Relaxed surfaces of AuWTa2 (P42/mmc)

Miller indices refer to the conventional cell with roughly a = 5.2 Å, c = 5.1 Å. A slab's termination, or an adsorbate's site, needn't be the most stable one. Unless it was free, the lattice is the bulk crystal's, which may come from another functional.

A (211) slab (8 Au, 16 Ta and 8 W atoms), relaxed in RPBE:
32
Lattice="7.3548 0 0 0.057 9.0192 0 0 0 22.3501" pbc="T T F"
Ta 0.814 7.978 7.711
Au 5.53 0.132 7.837
W 2.951 3.661 7.862
Au 5.662 4.617 7.947
Ta 0.241 2.537 8.002
Ta 3.735 7.044 8.084
Ta 2.623 0.696 8.588
W 1.144 5.193 8.715
Ta 4.63 2.227 9.452
W 6.541 6.794 9.467
Ta 0.016 0.691 9.995
Ta 3.682 5.21 10.027
Au 1.892 2.893 10.335
Au 1.911 7.494 10.289
W 4.639 8.271 10.543
Ta 6.511 3.718 10.612
Ta 0.958 5.255 11.738
W 2.83 0.701 11.808
Au 5.577 6.079 12.015
Au 5.558 1.478 12.061
Ta 3.787 3.763 12.323
Ta 0.098 8.281 12.356
W 0.928 2.178 12.883
Ta 2.839 6.746 12.898
W 6.324 3.779 13.635
Ta 4.846 8.276 13.762
Ta 3.734 1.929 14.266
Ta 7.228 6.436 14.348
Au 1.807 4.356 14.403
W 4.518 5.311 14.489
Au 1.939 8.84 14.513
Ta 6.655 0.995 14.639

A (211) slab with H added as an adsorbate (8 Au, 1 H, 16 Ta and 8 W atoms), relaxed in RPBE with the first 16 atoms held:
33
Lattice="7.3548 0 0 0.057 9.0192 0 0 0 22.3501" pbc="T T F"
Ta 0.814 7.978 6.461
Au 5.53 0.132 6.587
W 2.951 3.661 6.612
Au 5.662 4.617 6.697
Ta 0.241 2.537 6.752
Ta 3.735 7.044 6.834
Ta 2.623 0.696 7.338
W 1.144 5.193 7.465
Ta 4.63 2.227 8.202
W 6.541 6.794 8.217
Ta 0.016 0.691 8.745
Ta 3.682 5.21 8.777
Au 1.911 7.494 9.039
Au 1.892 2.893 9.085
W 4.639 8.271 9.293
Ta 6.511 3.718 9.362
Ta 0.965 5.258 10.497
W 2.831 0.697 10.553
Au 5.558 1.476 10.808
Au 5.572 6.078 10.778
Ta 3.787 3.756 11.05
Ta 0.104 8.284 11.118
W 0.928 2.174 11.624
Ta 2.849 6.749 11.655
W 6.333 3.774 12.389
Ta 4.863 8.291 12.509
Ta 3.742 1.948 13.018
Au 1.821 4.345 13.147
Ta 7.276 6.401 13.077
W 4.466 5.228 13.251
Au 1.959 8.854 13.265
Ta 6.661 1.023 13.386
H 5.453 6.82 13.882

A (211) slab with H added as an adsorbate (8 Au, 1 H, 16 Ta and 8 W atoms), relaxed in RPBE with the first 16 atoms held:
33
Lattice="7.3548 0 0 0.057 9.0192 0 0 0 22.3501" pbc="T T F"
Ta 0.814 7.978 6.461
Au 5.53 0.132 6.587
W 2.951 3.661 6.612
Au 5.662 4.617 6.697
Ta 0.241 2.537 6.752
Ta 3.735 7.044 6.834
Ta 2.623 0.696 7.338
W 1.144 5.193 7.465
Ta 4.63 2.227 8.202
W 6.541 6.794 8.217
Ta 0.016 0.691 8.745
Ta 3.682 5.21 8.777
Au 1.911 7.494 9.039
Au 1.892 2.893 9.085
W 4.639 8.271 9.293
Ta 6.511 3.718 9.362
Ta 0.949 5.262 10.473
W 2.812 0.693 10.567
Au 5.541 1.483 10.85
Au 5.574 6.079 10.768
Ta 3.786 3.773 11.074
Ta 0.094 8.279 11.1
W 0.934 2.211 11.621
Ta 2.841 6.732 11.644
W 6.328 3.797 12.392
Ta 4.867 8.249 12.534
Ta 3.605 1.924 13.003
Au 1.81 4.368 13.141
Ta 7.235 6.437 13.106
W 4.527 5.327 13.246
Au 1.93 8.802 13.268
Ta 6.746 0.933 13.388
H 4.838 0.616 13.97
